Relaxed surfaces of ThLiCu4 (P63mc)

Miller indices refer to the conventional cell with roughly a = 5.1 Å, c = 8.3 Å. A slab's termination, or an adsorbate's site, needn't be the most stable one. Unless it was free, the lattice is the bulk crystal's, which may come from another functional.

A (10-10) slab (24 Cu, 6 Li and 6 Th atoms), relaxed in r2SCAN:
36
Lattice="5.0753 0 0 0 8.3699 0 0 0 27.3408" pbc="T T F"
Li 0 8.202 7.573
Th 0 4.649 7.825
Cu 2.538 6.214 7.932
Cu 1.264 2.111 8.642
Cu 3.812 2.111 8.642
Cu 2.538 8.309 9.171
Cu 2.538 4.108 9.267
Cu 1.244 6.248 9.997
Cu 3.831 6.248 9.997
Th 0 0.502 10.693
Li 0 3.659 10.748
Cu 2.538 2.088 10.77
Th 2.538 4.718 12.216
Cu 0 6.295 12.22
Li 2.538 7.845 12.175
Cu 1.255 2.098 12.934
Cu 3.82 2.098 12.934
Cu 0 4.106 13.686
Cu 0 8.291 13.655
Cu 1.255 6.283 14.407
Cu 3.82 6.283 14.407
Th 2.538 0.533 15.125
Cu 0 2.11 15.121
Li 2.538 3.66 15.166
Th 0 4.687 16.648
Cu 2.538 6.273 16.571
Li 0 7.844 16.593
Cu 1.244 2.063 17.344
Cu 3.831 2.063 17.344
Cu 2.538 8.292 18.074
Cu 2.538 4.124 18.17
Cu 1.264 6.296 18.698
Cu 3.812 6.296 18.698
Cu 2.538 2.029 19.409
Th 0 0.464 19.515
Li 0 4.017 19.768

A (0001) slab (16 Cu, 4 Li and 4 Th atoms), relaxed in r2SCAN with the first 10 atoms held:
24
Lattice="5.0753 0 0 -2.5376 4.3953 0 0 0 31.9238" pbc="T T F"
Th 0 2.93 12.608
Cu 1.262 0.728 14.178
Cu 3.813 0.728 14.178
Cu 2.538 2.938 14.178
Li 0 2.93 15.744
Cu 0 0 16.18
Th 2.538 1.465 16.793
Cu 0 1.457 18.363
Cu -1.276 3.667 18.363
Cu 1.276 3.667 18.363
Cu 0 0 7.976
Th 2.538 1.465 8.364
Cu 0 1.476 9.984
Cu -1.26 3.657 9.984
Cu 1.26 3.657 9.984
Li 2.538 1.465 11.504
Cu 0 0 11.967
Li 2.538 1.465 19.904
Cu 0 0 20.384
Th 0 2.93 20.94
Cu 1.278 0.738 22.544
Cu 3.797 0.738 22.544
Cu 2.538 2.92 22.544
Li 0 2.93 24.107

A (10-12) slab (32 Cu, 8 Li and 8 Th atoms), relaxed in r2SCAN with the first 18 atoms held:
48
Lattice="5.0753 0 0 0 12.138 0 0 0 27.4929" pbc="T T F"
Th 0 6.906 11.601
Cu 2.538 2.987 11.722
Cu 2.538 5.423 12.167
Cu 0 11.492 12.167
Cu 2.538 7.983 12.743
Li 0 4.061 12.861
Cu 1.262 1.387 13.246
Cu 3.813 1.387 13.246
Th 2.538 10.853 13.621
Li 0 9.069 13.872
Cu 1.276 6.4 14.25
Cu 3.799 6.4 14.25
Th 2.538 3.723 14.631
Cu 0 11.942 14.753
Cu 0 2.239 15.198
Cu 2.538 8.308 15.198
Cu 0 4.8 15.774
Li 2.538 0.878 15.892
Li 0 3.431 7.87
Cu 1.268 0.622 8.385
Cu 3.807 0.622 8.385
Th 2.538 10.069 8.672
Cu 0 6.201 8.914
Cu 2.538 2.545 9.159
Cu 0 8.578 9.19
Li 2.538 6.813 9.334
Cu 0 11.075 9.708
Cu 1.294 4.523 10.171
Cu 3.782 4.523 10.171
Th 0 1.909 10.643
Li 2.538 0.108 10.855
Cu 1.28 9.601 11.236
Cu 3.795 9.601 11.236
Cu 1.265 10.336 16.288
Cu 3.81 10.336 16.288
Th 0 7.694 16.635
Li 2.538 5.847 16.865
Cu 1.251 3.23 17.241
Cu 3.825 3.23 17.241
Th 0 0.545 17.719
Cu 2.538 8.832 17.904
Cu 0 5.075 18.245
Cu 2.538 11.268 18.172
Cu 2.538 1.576 18.554
Cu 1.31 6.983 19.063
Cu 3.766 6.983 19.063
Li 0 9.508 19.265
Th 2.538 4.321 19.515

A (10-11) slab (48 Cu, 12 Li and 12 Th atoms), relaxed in r2SCAN with the first 28 atoms held:
72
Lattice="9.7885 0 0 -2.6315 9.8035 0 0 0 27.2941" pbc="T T F"
Cu 8.306 2.229 11.701
Cu 6.99 7.131 11.701
Li 5.404 1.451 11.788
Li 4.089 6.352 11.788
Li 0.51 0.137 12.437
Li -0.806 5.039 12.437
Cu 2.75 2.059 13.002
Cu 2.096 4.496 13.002
Cu 1.434 6.961 13.002
Cu 0.78 9.398 13.002
Cu 4.461 3.825 13.288
Cu 3.146 8.727 13.288
Cu 7.644 0.731 13.658
Cu 6.982 3.195 13.658
Cu 6.328 5.633 13.658
Cu 5.667 8.097 13.658
Th 0.091 2.652 14.221
Th -1.224 7.554 14.221
Th 4.986 1.338 14.87
Th 3.67 6.24 14.87
Cu 2.088 0.561 14.959
Cu 0.773 5.462 14.959
Cu 8.04 4.786 15.234
Cu 6.724 9.687 15.234
Cu 5.674 4.151 15.593
Cu 4.358 9.052 15.593
Li 2.773 3.372 15.679
Li 1.457 8.274 15.679
Li 6.955 4.497 7.911
Li 5.595 9.374 7.89
Cu 1.313 0.345 8.094
Li 0.663 8.256 8.247
Li 2.027 2.987 8.266
Cu 5.459 0.139 9.195
Cu 4.785 2.608 9.202
Cu 4.113 5.044 9.195
Cu 3.464 7.505 9.19
Cu 7.124 1.92 9.398
Cu 5.798 6.804 9.398
Cu -0.208 1.32 9.709
Cu -2.156 8.554 9.713
Cu -0.86 3.716 9.779
Cu -1.521 6.151 9.784
Th 2.731 0.731 10.413
Th 1.401 5.634 10.354
Th 6.323 4.322 11.001
Th 5.014 9.231 11.001
Cu 3.369 3.551 11.063
Cu 2.067 8.418 11.061
Cu 0.889 2.875 11.315
Cu -0.423 7.759 11.313
Li 7.653 2.055 16.309
Li 6.356 6.964 16.289
Cu 0.784 1.503 16.851
Cu 0.14 4.001 16.874
Cu -0.502 6.412 16.874
Cu -1.197 8.896 16.851
Cu 3.128 0.84 17.159
Cu 1.819 5.742 17.218
Cu 5.615 0.098 17.498
Cu 4.907 2.726 17.498
Cu 4.198 5.053 17.528
Cu 3.534 7.532 17.524
Th 7.253 4.568 18.181
Th 5.935 9.484 18.177
Cu 9.098 2.442 18.562
Cu 7.806 7.349 18.57
Th 2.244 3.151 18.732
Cu 5.445 6.716 18.749
Th 0.896 8.203 18.732
Cu 6.723 1.807 18.86
Cu 4.367 1.175 19.278

A (20-21) slab (40 Cu, 10 Li and 10 Th atoms), relaxed in r2SCAN with the first 23 atoms held:
60
Lattice="5.0753 0 0 2.5376 17.3073 0 0 0 25.8937" pbc="T T F"
Th 2.538 2.708 11.265
Cu 2.538 8.649 11.301
Cu 3.799 17.299 11.313
Cu 6.351 17.299 11.313
Cu 2.538 15.002 11.463
Cu 5.075 4.225 11.671
Li 5.075 10.161 11.707
Cu 3.799 12.881 11.66
Cu 6.351 12.881 11.66
Li 2.538 5.741 12.061
Cu 5.075 1.743 12.526
Th 5.075 15.223 13.036
Cu 1.262 8.087 13.439
Cu 3.813 8.087 13.439
Th 2.538 10.803 13.39
Cu 2.538 16.744 13.427
Cu 5.075 5.791 13.589
Li 2.538 0.949 13.833
Cu 1.262 3.67 13.785
Cu 3.813 3.67 13.785
Cu 5.075 12.32 13.797
Li 2.538 13.837 14.187
Cu 5.075 9.838 14.652
Li 5.075 7.082 7.774
Cu 2.538 2.836 8.503
Th 2.538 16.374 8.88
Cu 2.538 0.477 9.214
Li 5.075 2.391 9.243
Th 5.075 11.923 9.156
Cu 2.538 6.962 9.333
Cu 3.821 9.196 9.277
Cu 6.329 9.196 9.277
Cu 1.282 4.819 9.502
Cu 3.793 4.819 9.502
Cu 2.538 13.488 9.575
Li 5.075 14.995 10.004
Cu 2.538 11.013 10.355
Th 5.075 7.113 10.926
Th 2.538 5.977 15.131
Th 5.075 1.557 15.495
Cu 5.075 7.6 15.551
Cu 3.768 16.107 15.594
Cu 6.382 16.107 15.594
Cu 5.075 13.876 15.725
Cu 2.538 3.08 15.862
Li 2.538 9.023 15.941
Cu 3.833 11.752 15.863
Cu 6.317 11.752 15.863
Cu 2.538 0.589 16.832
Li 5.075 4.686 16.94
Th 2.538 13.914 17.36
Cu 1.307 6.983 17.561
Cu 3.768 6.983 17.561
Cu 5.075 15.57 17.569
Cu 2.538 4.753 17.726
Th 5.075 9.727 17.678
Cu 2.538 11.004 17.773
Cu 1.257 2.518 17.867
Cu 3.818 2.518 17.867
Li 5.075 0.016 18.333

A (11-22) slab (40 Cu, 10 Li and 10 Th atoms), relaxed in r2SCAN with the first 22 atoms held:
60
Lattice="8.7906 0 0 0 9.7885 0 0 0 25.6576" pbc="T T F"
Cu 5.852 1.434 11.338
Cu 7.334 6.328 11.338
Li 1.465 2.773 12.15
Li 2.93 7.667 12.15
Cu 3.667 0.78 12.417
Cu 8.062 0.773 12.429
Cu 4.395 3.146 12.376
Cu 0.728 5.674 12.417
Cu 5.124 5.667 12.429
Cu 0 8.04 12.376
Th 7.325 3.67 12.694
Th 5.86 8.564 12.694
Cu 1.457 0.118 13.508
Cu 2.938 5.013 13.508
Li 5.86 1.457 14.32
Li 7.325 6.351 14.32
Cu 0 1.83 14.546
Cu 4.395 6.724 14.546
Cu 0.728 4.351 14.599
Cu 5.124 4.358 14.587
Cu 3.667 9.245 14.599
Cu 8.062 9.253 14.587
Li 2.688 0.354 7.566
Li 1.708 5.249 7.566
Cu 8.76 0.867 8.194
Cu 8.074 3.375 8.21
Cu 4.426 5.761 8.194
Cu 5.112 8.269 8.21
Th 5.863 1.463 8.346
Cu 3.686 3.455 8.265
Th 7.323 6.357 8.346
Cu 0.71 8.349 8.265
Cu 1.47 2.746 9.111
Cu 2.926 7.64 9.111
Li 5.879 4.123 9.974
Li 7.307 9.018 9.974
Cu 8.771 4.493 10.197
Cu 4.415 9.387 10.197
Cu 3.704 2.063 10.26
Cu 8.015 2.082 10.277
Cu 0.691 6.957 10.26
Cu 5.171 6.976 10.277
Th 1.487 0.105 10.538
Th 2.909 5 10.538
Th 2.906 2.353 14.864
Th 1.489 7.247 14.864
Cu 7.318 3.656 15.711
Cu 5.868 8.551 15.711
Cu 4.45 0.537 16.654
Cu 0.728 2.994 16.722
Cu 5.151 2.967 16.667
Cu 8.736 5.431 16.654
Cu 3.667 7.888 16.722
Cu 8.035 7.862 16.667
Li 1.723 0.054 16.928
Li 2.672 4.948 16.928
Th 7.334 0.981 16.982
Th 5.852 5.875 16.982
Cu 2.968 2.338 17.595
Cu 1.427 7.232 17.595

A (10-13) slab (40 Cu, 10 Li and 10 Th atoms), relaxed in r2SCAN with the first 20 atoms held:
60
Lattice="5.0753 0 0 2.5376 15.6181 0 0 0 27.2821" pbc="T T F"
Th 2.538 10.959 11.468
Cu 3.813 13.652 11.618
Cu 6.337 13.652 11.618
Li 2.538 0.732 11.76
Cu 5.075 4.603 12.406
Cu 2.538 8.156 12.521
Cu 5.075 11.807 12.789
Th 5.075 0.057 13.431
Cu 1.262 2.758 13.577
Cu 3.813 2.758 13.577
Li 2.538 5.449 13.723
Cu 5.075 14.11 13.699
Th 5.075 7.248 13.824
Cu 3.799 9.941 13.974
Cu 6.351 9.941 13.974
Li 2.538 12.639 14.116
Cu 2.538 0.892 14.761
Cu 5.075 4.445 14.877
Cu 2.538 8.096 15.145
Th 5.075 11.965 15.787
Cu 2.537 15.508 8.049
Cu 2.537 3.504 8.293
Li 2.537 12.408 8.463
Li 5.074 4.016 8.728
Th 5.076 7.387 8.804
Cu 2.539 5.827 8.993
Cu 3.829 10.069 9.06
Cu 6.322 10.069 9.06
Th 5.074 14.591 9.167
Cu 1.272 1.651 9.327
Cu 3.802 1.651 9.327
Cu 2.538 8.194 10.009
Cu 5.075 11.889 10.077
Cu 2.537 15.469 10.507
Th 2.538 3.813 11.031
Cu 1.259 6.48 11.243
Cu 3.817 6.48 11.243
Cu 5.075 2.204 11.355
Li 5.075 9.126 11.379
Li 5.075 1.724 16.036
Cu 3.805 14.682 15.95
Cu 6.346 14.682 15.95
Th 2.538 3.576 16.142
Cu 2.538 10.385 16.066
Cu 1.264 6.231 16.323
Cu 3.811 6.231 16.323
Li 5.075 8.904 16.431
Cu 2.538 12.859 17.217
Cu 2.538 0.685 17.286
Cu 5.075 4.452 17.605
Th 2.537 8.185 18.132
Cu 3.798 10.986 18.19
Cu 6.351 10.986 18.19
Cu 1.246 2.477 18.411
Cu 3.83 2.477 18.411
Cu 5.075 6.766 18.374
Th 2.538 15.442 18.426
Li 5.075 13.341 18.512
Li 2.539 4.862 19.098
Cu 5.075 9.117 19.054

A (10-10) slab with C added as an adsorbate (1 C, 16 Cu, 4 Li and 4 Th atoms), relaxed in RPBE with the first 12 atoms held:
25
Lattice="5.1805 0 0 0 8.5153 0 0 0 23.0974" pbc="T T F"
Li 0 8.263 6.414
Th 0 4.736 6.636
Cu 2.59 6.332 6.63
Cu 1.277 2.146 7.398
Cu 3.903 2.146 7.398
Cu 2.59 8.458 7.971
Cu 2.59 4.191 8.057
Cu 1.276 6.365 8.782
Cu 3.905 6.365 8.782
Th 0 0.517 9.528
Cu 2.59 2.121 9.58
Li 0 3.713 9.593
Cu 5.113 6.462 11.111
Li 2.591 8.092 11.18
Th 2.516 4.764 11.391
Cu 3.964 2.191 11.638
Cu 1.293 2.114 11.654
Cu 0.025 0.177 12.587
Cu 4.945 4.629 13.025
C 3.362 3.262 13.339
Cu 1.233 6.688 13.278
Cu 3.734 6.842 13.291
Cu 0.08 2.383 13.905
Th 2.664 1.158 14.084
Li 2.308 4.608 14.54

A (10-10) slab with C added as an adsorbate (1 C, 16 Cu, 4 Li and 4 Th atoms), relaxed in RPBE with the first 12 atoms held:
25
Lattice="5.1805 0 0 0 8.5153 0 0 0 23.0974" pbc="T T F"
Li 0 8.263 6.414
Th 0 4.736 6.636
Cu 2.59 6.332 6.63
Cu 1.277 2.146 7.398
Cu 3.903 2.146 7.398
Cu 2.59 8.458 7.971
Cu 2.59 4.191 8.057
Cu 1.276 6.365 8.782
Cu 3.905 6.365 8.782
Th 0 0.517 9.528
Cu 2.59 2.121 9.58
Li 0 3.713 9.593
Th 2.59 4.779 11.042
Cu 0 6.39 10.976
Li 2.59 8.033 11.185
Cu 1.331 2.117 11.826
Cu 3.85 2.117 11.826
Cu 0 0.02 12.522
Cu -0.001 4.209 12.538
Cu 1.226 6.411 13.159
Cu 3.955 6.412 13.159
Cu 5.18 2.134 13.97
Th 2.59 0.552 14.317
C 2.59 6.839 14.395
Li 2.591 4.574 14.515

A (10-10) slab with C added as an adsorbate (1 C, 16 Cu, 4 Li and 4 Th atoms), relaxed in RPBE with the first 12 atoms held:
25
Lattice="5.1805 0 0 0 8.5153 0 0 0 23.0974" pbc="T T F"
Li 0 8.263 6.414
Th 0 4.736 6.636
Cu 2.59 6.332 6.63
Cu 1.277 2.146 7.398
Cu 3.903 2.146 7.398
Cu 2.59 8.458 7.971
Cu 2.59 4.191 8.057
Cu 1.276 6.365 8.782
Cu 3.905 6.365 8.782
Th 0 0.517 9.528
Cu 2.59 2.121 9.58
Li 0 3.713 9.593
Th 2.59 4.774 11.047
Cu 5.17 6.419 11
Li 2.581 8.029 11.126
Cu 1.343 2.101 11.861
Cu 3.861 2.111 11.865
Cu 5.179 4.243 12.508
Cu 5.154 8.4 12.569
Cu 1.32 6.325 13.162
Cu 3.844 6.326 13.186
Cu 0.022 2.329 13.994
Li 2.585 3.963 14.114
Th 2.526 0.367 14.29
C 4.954 0.512 14.471

A (10-10) slab (16 Cu, 4 Li and 4 Th atoms), relaxed in RPBE with the first 12 atoms held:
24
Lattice="5.1805 0 0 0 8.5153 0 0 0 23.0974" pbc="T T F"
Li 0 8.263 6.414
Th 0 4.736 6.636
Cu 2.59 6.332 6.63
Cu 1.277 2.146 7.398
Cu 3.903 2.146 7.398
Cu 2.59 8.458 7.971
Cu 2.59 4.191 8.057
Cu 1.276 6.365 8.782
Cu 3.905 6.365 8.782
Th 0 0.517 9.528
Cu 2.59 2.121 9.58
Li 0 3.713 9.593
Cu 0 6.376 11.02
Li 2.59 7.966 11.003
Th 2.59 4.77 11.064
Cu 1.317 2.104 11.819
Cu 3.864 2.104 11.819
Cu 0 8.44 12.54
Cu -0.001 4.192 12.624
Cu 1.31 6.389 13.207
Cu 3.87 6.39 13.207
Th 2.59 0.461 13.972
Cu 5.18 2.054 13.968
Li 2.591 3.974 14.169
